Relaxed structures from a DFT study of the etch step *In + *OH + HF(g) → *In-F + H2O(g) (HF turning OH into H2O, with its F going to In) on amorphous InGaZnO4 with 6.9 OH per nm²

They can include metastable forms and reference structures, such as a clean host or a free molecule. Learned potentials proposed many of the starting structures, and made any amorphous part.

A slab (FGa12H15In12O55Zn12), relaxed in r2SCAN+rVV10 with the first 49 atoms held:
107
Lattice="10.829 0 0 0.3179 10.7511 0 0 0 27.5" pbc="T T F"
H 6.159 1.301 6.038
H 9.985 6.903 6
O 6.706 1.677 6.732
H 1.831 8.44 6.737
O 10.09 6.826 6.95
O 8.868 9.608 7.05
H 6.772 5.285 7.134
O 2.513 8.651 7.381
H 3.297 10.146 7.561
Zn 3.717 7.121 7.902
Zn 6.086 3.032 8.03
O 6.423 4.947 7.963
O 2.601 5.678 8.016
In 7.698 0.346 8.124
Zn 0.766 6.134 8.088
Ga 9.493 8.29 8.071
O 3.888 10.652 8.162
O 5.386 7.717 8.442
O 4.489 2.702 9.114
O 0.259 7.92 9.051
O 1.716 3.176 9.243
Zn 1.709 9.127 9.236
Ga 4.83 9.322 9.173
O 7.258 2.042 9.269
In 2.622 1.39 9.402
H 9.552 5.044 9.396
O 10.501 5.272 9.447
O 6.345 10.305 9.376
O 8.415 7.617 9.45
In 3.377 4.463 9.578
In 6.727 6.307 9.645
O 9.246 10.389 9.787
O 0.994 0.127 9.881
O 3.435 8.629 10.243
In 5.629 1.426 10.6
O 8.09 4.944 10.619
O 4.987 5.459 10.582
Ga 10.218 0.599 10.681
O 9.913 2.411 10.734
Zn 8.079 2.971 10.749
In 10.23 7.105 10.838
In 7.68 9.351 10.783
In 0.573 3.853 10.89
O 3.678 0.929 11.12
O 2.184 5.177 11.183
Zn 4.381 7.154 11.381
O 6.287 7.765 11.385
O 6.467 2.804 11.964
Zn 2.419 8.977 11.968
O 0.561 8.515 11.877
O 6.583 0.082 11.969
O 1.542 2.365 12.207
O 10.408 5.536 12.21
Zn 5.686 4.586 12.283
Ga 8.682 4.982 12.44
O 8.761 8.314 12.411
O 9.985 0.355 12.524
Ga 2.914 1.224 12.85
O 3.281 7.334 12.899
Ga 7.12 7.562 13.114
Ga 10.235 9.34 13.052
O 8.915 3.296 13.181
O 7.182 5.727 13.207
In 2.282 5.44 13.28
O 3.042 10.148 13.289
In 10.756 2.179 13.528
In 6.508 1.261 13.6
O 4.253 4.64 13.634
O 4.417 1.697 13.888
O 5.968 8.54 14.16
Zn 4.079 8.572 14.188
O 0.978 4.068 14.547
O 1.559 1.293 14.652
Ga 4.749 3.298 14.753
O 1.26 6.62 14.794
O 10.752 9.614 14.792
Zn 1.831 10.167 14.901
O 7.396 0.039 15.047
O 6.588 2.955 14.988
Ga 8.379 3.367 14.982
H 1.802 7.28 15.279
O 8.331 7.928 15.335
O 9.681 2.121 15.458
O 9.102 4.958 15.47
Ga 6.988 9.187 15.578
Zn 9.172 0.324 15.738
Ga 0.162 5.387 15.739
O 2.821 8.687 15.698
In 1.603 2.675 16.16
Zn 10.229 8.434 16.226
O 3.692 3.268 16.289
Ga 8.398 6.4 16.407
H 3.212 9.043 16.519
H 3.871 3.958 16.937
O 10.201 6.701 16.922
O 0.976 4.409 17.176
O 6.227 8.986 17.192
O 10.044 10.082 17.316
O 6.932 6.052 17.353
H 5.533 9.621 17.418
H 6.481 6.89 17.537
F 3.676 10.451 17.503
H 2.547 0.395 17.625
O 1.565 1.236 17.683
H 0.733 0.747 17.756
H 0.558 4.472 18.039
H 9.45 10.043 18.07

A slab (FGa12H15In12O55Zn12), relaxed in r2SCAN+rVV10 with the first 49 atoms held:
107
Lattice="10.829 0 0 0.3179 10.7511 0 0 0 27.5" pbc="T T F"
H 6.159 1.301 6.038
H 9.985 6.903 6
O 6.706 1.677 6.732
H 1.831 8.44 6.737
O 10.09 6.826 6.95
O 8.868 9.608 7.05
H 6.772 5.285 7.134
O 2.513 8.651 7.381
H 3.297 10.146 7.561
Zn 3.717 7.121 7.902
Zn 6.086 3.032 8.03
O 6.423 4.947 7.963
O 2.601 5.678 8.016
In 7.698 0.346 8.124
Zn 0.766 6.134 8.088
Ga 9.493 8.29 8.071
O 3.888 10.652 8.162
O 5.386 7.717 8.442
O 4.489 2.702 9.114
O 0.259 7.92 9.051
O 1.716 3.176 9.243
Zn 1.709 9.127 9.236
Ga 4.83 9.322 9.173
O 7.258 2.042 9.269
In 2.622 1.39 9.402
H 9.552 5.044 9.396
O 10.501 5.272 9.447
O 6.345 10.305 9.376
O 8.415 7.617 9.45
In 3.377 4.463 9.578
In 6.727 6.307 9.645
O 9.246 10.389 9.787
O 0.994 0.127 9.881
O 3.435 8.629 10.243
In 5.629 1.426 10.6
O 8.09 4.944 10.619
O 4.987 5.459 10.582
Ga 10.218 0.599 10.681
O 9.913 2.411 10.734
Zn 8.079 2.971 10.749
In 10.23 7.105 10.838
In 7.68 9.351 10.783
In 0.573 3.853 10.89
O 3.678 0.929 11.12
O 2.184 5.177 11.183
Zn 4.381 7.154 11.381
O 6.287 7.765 11.385
O 6.467 2.804 11.964
Zn 2.419 8.977 11.968
O 0.559 8.509 11.887
O 6.59 0.078 11.972
O 1.534 2.355 12.143
O 10.401 5.54 12.208
Zn 5.667 4.568 12.298
Ga 8.679 4.983 12.439
O 9.962 0.339 12.522
O 8.759 8.311 12.471
Ga 2.902 1.205 12.861
O 3.305 7.33 12.903
Ga 7.095 7.538 13.067
Ga 10.267 9.336 13.094
O 8.901 3.304 13.19
O 7.173 5.716 13.204
In 2.309 5.442 13.277
O 3.054 10.118 13.314
In 10.734 2.175 13.459
In 6.55 1.265 13.603
O 4.252 4.605 13.672
O 4.453 1.667 13.864
O 6.024 8.454 14.204
Zn 4.117 8.604 14.167
O 1.586 1.311 14.501
O 0.977 4.079 14.504
Ga 4.751 3.254 14.78
O 1.336 6.597 14.827
O 10.789 9.603 14.841
O 6.612 2.95 15.004
Ga 8.404 3.405 15.007
O 7.425 0.026 15.063
Zn 1.892 10.235 15.069
H 1.859 7.276 15.3
O 9.714 2.135 15.43
O 9.113 5.033 15.446
Ga 6.898 9.243 15.648
Zn 9.207 0.332 15.742
Ga 0.183 5.381 15.725
O 2.916 8.711 15.739
O 8.271 8.046 15.882
In 1.597 2.652 16.049
O 3.695 3.158 16.321
Zn 10.239 8.486 16.352
H 3.518 8.878 16.484
Ga 8.501 6.367 16.618
H 4.037 2.47 16.931
O 5.57 9.347 16.87
O 10.335 6.699 16.957
O 1.653 0.821 17.168
O 0.726 4.192 17.153
H 5.378 10.225 17.229
O 10.148 10.184 17.377
H 2.89 0.789 17.649
H 0.894 0.527 17.693
O 7.23 5.682 17.662
F 3.915 0.933 17.83
H 6.589 6.344 17.938
H 0.999 4.573 17.991
H 9.554 10.177 18.133

A slab (FGa12H15In12O55Zn12), relaxed in r2SCAN+rVV10 with the first 49 atoms held:
107
Lattice="10.829 0 0 0.3179 10.7511 0 0 0 27.5" pbc="T T F"
H 6.159 1.301 6.038
H 9.985 6.903 6
O 6.706 1.677 6.732
H 1.831 8.44 6.737
O 10.09 6.826 6.95
O 8.868 9.608 7.05
H 6.772 5.285 7.134
O 2.513 8.651 7.381
H 3.297 10.146 7.561
Zn 3.717 7.121 7.902
Zn 6.086 3.032 8.03
O 6.423 4.947 7.963
O 2.601 5.678 8.016
In 7.698 0.346 8.124
Zn 0.766 6.134 8.088
Ga 9.493 8.29 8.071
O 3.888 10.652 8.162
O 5.386 7.717 8.442
O 4.489 2.702 9.114
O 0.259 7.92 9.051
O 1.716 3.176 9.243
Zn 1.709 9.127 9.236
Ga 4.83 9.322 9.173
O 7.258 2.042 9.269
In 2.622 1.39 9.402
H 9.552 5.044 9.396
O 10.501 5.272 9.447
O 6.345 10.305 9.376
O 8.415 7.617 9.45
In 3.377 4.463 9.578
In 6.727 6.307 9.645
O 9.246 10.389 9.787
O 0.994 0.127 9.881
O 3.435 8.629 10.243
In 5.629 1.426 10.6
O 8.09 4.944 10.619
O 4.987 5.459 10.582
Ga 10.218 0.599 10.681
O 9.913 2.411 10.734
Zn 8.079 2.971 10.749
In 10.23 7.105 10.838
In 7.68 9.351 10.783
In 0.573 3.853 10.89
O 3.678 0.929 11.12
O 2.184 5.177 11.183
Zn 4.381 7.154 11.381
O 6.287 7.765 11.385
O 6.467 2.804 11.964
Zn 2.419 8.977 11.968
O 0.567 8.503 11.883
O 6.598 0.085 11.963
O 1.534 2.361 12.136
O 10.4 5.54 12.214
Zn 5.663 4.57 12.302
Ga 8.674 4.987 12.433
O 8.773 8.315 12.436
O 9.963 0.339 12.52
Ga 2.894 1.2 12.857
O 3.298 7.323 12.906
Ga 7.12 7.554 13.086
Ga 10.276 9.333 13.082
O 8.908 3.307 13.186
O 7.179 5.723 13.216
In 2.297 5.444 13.281
O 3.035 10.118 13.319
In 10.739 2.167 13.45
In 6.524 1.247 13.602
O 4.24 4.593 13.67
O 4.445 1.653 13.859
O 6.002 8.524 14.148
Zn 4.103 8.608 14.157
O 1.607 1.334 14.486
O 0.967 4.091 14.527
Ga 4.723 3.236 14.778
O 1.31 6.619 14.836
O 10.816 9.627 14.823
O 6.592 2.938 15.016
Ga 8.391 3.354 14.985
O 7.402 0.022 15.062
Zn 1.905 10.272 15.114
H 1.861 7.269 15.317
O 9.716 2.105 15.424
O 9.097 4.939 15.539
O 8.355 7.947 15.458
Ga 6.971 9.18 15.596
Zn 9.19 0.308 15.722
Ga 0.186 5.377 15.752
O 2.951 8.741 15.759
In 1.551 2.633 16.067
Zn 10.265 8.446 16.248
O 3.652 3.156 16.301
Ga 8.463 6.409 16.471
H 3.497 8.892 16.543
O 10.272 6.697 16.946
H 3.967 2.543 16.998
O 1.479 0.766 17.122
O 5.936 9.14 17.068
O 0.881 4.277 17.167
O 10.013 10.088 17.347
O 7.016 6.317 17.524
H 6.04 8.267 17.473
H 0.675 0.491 17.588
H 2.706 0.94 17.875
H 6.909 5.509 18.031
H 0.536 4.372 18.057
H 9.367 10.034 18.057
F 3.586 1.277 18.205

A slab (FGa12H13In12O54Zn12), relaxed in r2SCAN+rVV10 with the first 49 atoms held:
104
Lattice="10.829 0 0 0.3179 10.7511 0 0 0 27.5" pbc="T T F"
H 6.159 1.301 6.038
H 9.985 6.903 6
O 6.706 1.677 6.732
H 1.831 8.44 6.737
O 10.09 6.826 6.95
O 8.868 9.608 7.05
H 6.772 5.285 7.134
O 2.513 8.651 7.381
H 3.297 10.146 7.561
Zn 3.717 7.121 7.902
Zn 6.086 3.032 8.03
O 6.423 4.947 7.963
O 2.601 5.678 8.016
In 7.698 0.346 8.124
Zn 0.766 6.134 8.088
Ga 9.493 8.29 8.071
O 3.888 10.652 8.162
O 5.386 7.717 8.442
O 4.489 2.702 9.114
O 0.259 7.92 9.051
O 1.716 3.176 9.243
Zn 1.709 9.127 9.236
Ga 4.83 9.322 9.173
O 7.258 2.042 9.269
In 2.622 1.39 9.402
H 9.552 5.044 9.396
O 10.501 5.272 9.447
O 6.345 10.305 9.376
O 8.415 7.617 9.45
In 3.377 4.463 9.578
In 6.727 6.307 9.645
O 9.246 10.389 9.787
O 0.994 0.127 9.881
O 3.435 8.629 10.243
In 5.629 1.426 10.6
O 8.09 4.944 10.619
O 4.987 5.459 10.582
Ga 10.218 0.599 10.681
O 9.913 2.411 10.734
Zn 8.079 2.971 10.749
In 10.23 7.105 10.838
In 7.68 9.351 10.783
In 0.573 3.853 10.89
O 3.678 0.929 11.12
O 2.184 5.177 11.183
Zn 4.381 7.154 11.381
O 6.287 7.765 11.385
O 6.467 2.804 11.964
Zn 2.419 8.977 11.968
O 0.562 8.512 11.876
O 6.586 0.08 11.974
O 1.54 2.361 12.183
O 10.408 5.539 12.208
Zn 5.68 4.578 12.29
Ga 8.685 4.983 12.435
O 8.763 8.312 12.44
O 9.978 0.344 12.524
Ga 2.91 1.218 12.863
O 3.297 7.334 12.904
Ga 7.112 7.548 13.079
Ga 10.259 9.333 13.082
O 8.905 3.302 13.181
O 7.186 5.723 13.21
In 2.3 5.435 13.281
O 3.048 10.133 13.299
In 10.747 2.171 13.496
In 6.543 1.273 13.601
O 4.259 4.624 13.648
O 4.441 1.677 13.881
O 6.012 8.501 14.174
Zn 4.115 8.603 14.156
O 0.966 4.084 14.528
O 1.6 1.304 14.59
Ga 4.739 3.271 14.765
O 1.333 6.615 14.823
O 10.801 9.589 14.814
O 6.596 2.968 14.995
Ga 8.39 3.397 14.988
Zn 1.857 10.192 14.97
O 7.429 0.06 15.065
H 1.862 7.283 15.301
O 9.703 2.145 15.433
O 9.118 4.989 15.484
O 8.354 8.009 15.563
Ga 6.977 9.226 15.586
Ga 0.194 5.402 15.743
O 2.939 8.754 15.74
Zn 9.206 0.355 15.797
In 1.519 2.647 16.13
O 3.645 3.213 16.281
Zn 10.243 8.493 16.346
Ga 8.459 6.41 16.494
H 3.492 8.938 16.512
H 3.783 3.928 16.913
O 10.274 6.704 16.945
O 5.784 9.161 16.955
O 0.993 4.387 17.18
F 1.156 1.127 17.413
O 9.936 10.112 17.391
O 7.02 5.966 17.453
H 6.492 6.754 17.633
H 5.948 9.821 17.635
H 10.723 10.538 17.764
H 0.531 4.428 18.023

A slab (FGa12H13In12O54Zn12), relaxed in r2SCAN+rVV10 with the first 49 atoms held:
104
Lattice="10.829 0 0 0.3179 10.7511 0 0 0 27.5" pbc="T T F"
H 6.159 1.301 6.038
H 9.985 6.903 6
O 6.706 1.677 6.732
H 1.831 8.44 6.737
O 10.09 6.826 6.95
O 8.868 9.608 7.05
H 6.772 5.285 7.134
O 2.513 8.651 7.381
H 3.297 10.146 7.561
Zn 3.717 7.121 7.902
Zn 6.086 3.032 8.03
O 6.423 4.947 7.963
O 2.601 5.678 8.016
In 7.698 0.346 8.124
Zn 0.766 6.134 8.088
Ga 9.493 8.29 8.071
O 3.888 10.652 8.162
O 5.386 7.717 8.442
O 4.489 2.702 9.114
O 0.259 7.92 9.051
O 1.716 3.176 9.243
Zn 1.709 9.127 9.236
Ga 4.83 9.322 9.173
O 7.258 2.042 9.269
In 2.622 1.39 9.402
H 9.552 5.044 9.396
O 10.501 5.272 9.447
O 6.345 10.305 9.376
O 8.415 7.617 9.45
In 3.377 4.463 9.578
In 6.727 6.307 9.645
O 9.246 10.389 9.787
O 0.994 0.127 9.881
O 3.435 8.629 10.243
In 5.629 1.426 10.6
O 8.09 4.944 10.619
O 4.987 5.459 10.582
Ga 10.218 0.599 10.681
O 9.913 2.411 10.734
Zn 8.079 2.971 10.749
In 10.23 7.105 10.838
In 7.68 9.351 10.783
In 0.573 3.853 10.89
O 3.678 0.929 11.12
O 2.184 5.177 11.183
Zn 4.381 7.154 11.381
O 6.287 7.765 11.385
O 6.467 2.804 11.964
Zn 2.419 8.977 11.968
O 0.564 8.509 11.878
O 6.586 0.081 11.972
O 1.54 2.362 12.18
O 10.407 5.539 12.21
Zn 5.681 4.579 12.29
Ga 8.683 4.984 12.436
O 8.767 8.315 12.427
O 9.979 0.344 12.523
Ga 2.908 1.218 12.862
O 3.295 7.333 12.905
Ga 7.121 7.554 13.089
Ga 10.258 9.333 13.077
O 8.905 3.299 13.174
O 7.185 5.725 13.21
In 2.296 5.436 13.28
O 3.045 10.133 13.3
In 10.746 2.17 13.49
In 6.535 1.267 13.601
O 4.256 4.624 13.646
O 4.437 1.675 13.884
O 6.004 8.52 14.163
Zn 4.11 8.603 14.154
O 0.963 4.084 14.527
O 1.602 1.309 14.584
Ga 4.736 3.271 14.763
O 1.319 6.616 14.823
O 10.803 9.598 14.81
O 6.591 2.963 14.992
Ga 8.385 3.384 14.979
Zn 1.857 10.201 14.972
O 7.431 0.058 15.065
H 1.849 7.282 15.302
O 9.704 2.14 15.429
O 8.364 7.973 15.441
O 9.112 4.972 15.476
Ga 7.002 9.212 15.566
Ga 0.182 5.397 15.741
O 2.934 8.757 15.741
Zn 9.21 0.356 15.799
In 1.521 2.649 16.126
O 3.644 3.218 16.283
Zn 10.23 8.472 16.301
Ga 8.433 6.407 16.443
H 3.463 8.93 16.531
H 3.77 3.948 16.898
O 10.242 6.699 16.933
O 5.894 9.06 16.997
O 0.987 4.388 17.179
F 1.149 1.114 17.389
O 6.962 6.026 17.377
O 9.871 10.067 17.378
H 6.453 6.837 17.506
H 6.12 9.65 17.722
H 10.642 10.467 17.804
H 0.522 4.426 18.02
